Relaxed surfaces of GaO (R-3m)

Miller indices refer to the conventional cell with roughly a = 3.1 Å, c = 18.9 Å. A slab's termination, or an adsorbate's site, needn't be the most stable one. Unless it was free, the lattice is the bulk crystal's, which may come from another functional.

A (0001) slab (6 Ga and 6 O atoms), relaxed in r2SCAN+rVV10:
12
Lattice="3.119 0 0 -1.5595 2.7012 0 0 0 30.3695" pbc="T T F"
O 0 0 7.216
Ga 0 1.801 7.902
Ga 0 1.801 10.378
O 1.56 0.9 11.046
O 0 1.801 13.279
Ga 1.56 0.9 13.947
Ga 1.56 0.9 16.423
O 0 0 17.09
O 1.56 0.9 19.323
Ga 0 0 19.991
Ga 0 0 22.467
O 0 1.801 23.154

A (0001) slab (8 Ga and 8 O atoms), relaxed in r2SCAN+rVV10 with the first 4 atoms held:
16
Lattice="3.119 0 0 -1.5595 2.7012 0 0 0 36.6315" pbc="T T F"
Ga 1.56 0.9 16.431
O 0 0 17.137
O 1.56 0.9 19.494
Ga 0 0 20.2
O 0 0 7.232
Ga 0 1.801 7.917
Ga 0 1.801 10.392
O 1.56 0.9 11.06
O 0 1.801 13.29
Ga 1.56 0.9 13.956
Ga 0 0 22.676
O 0 1.801 23.342
O 0 0 25.572
Ga 0 1.801 26.24
Ga 0 1.801 28.715
O 1.56 0.9 29.4
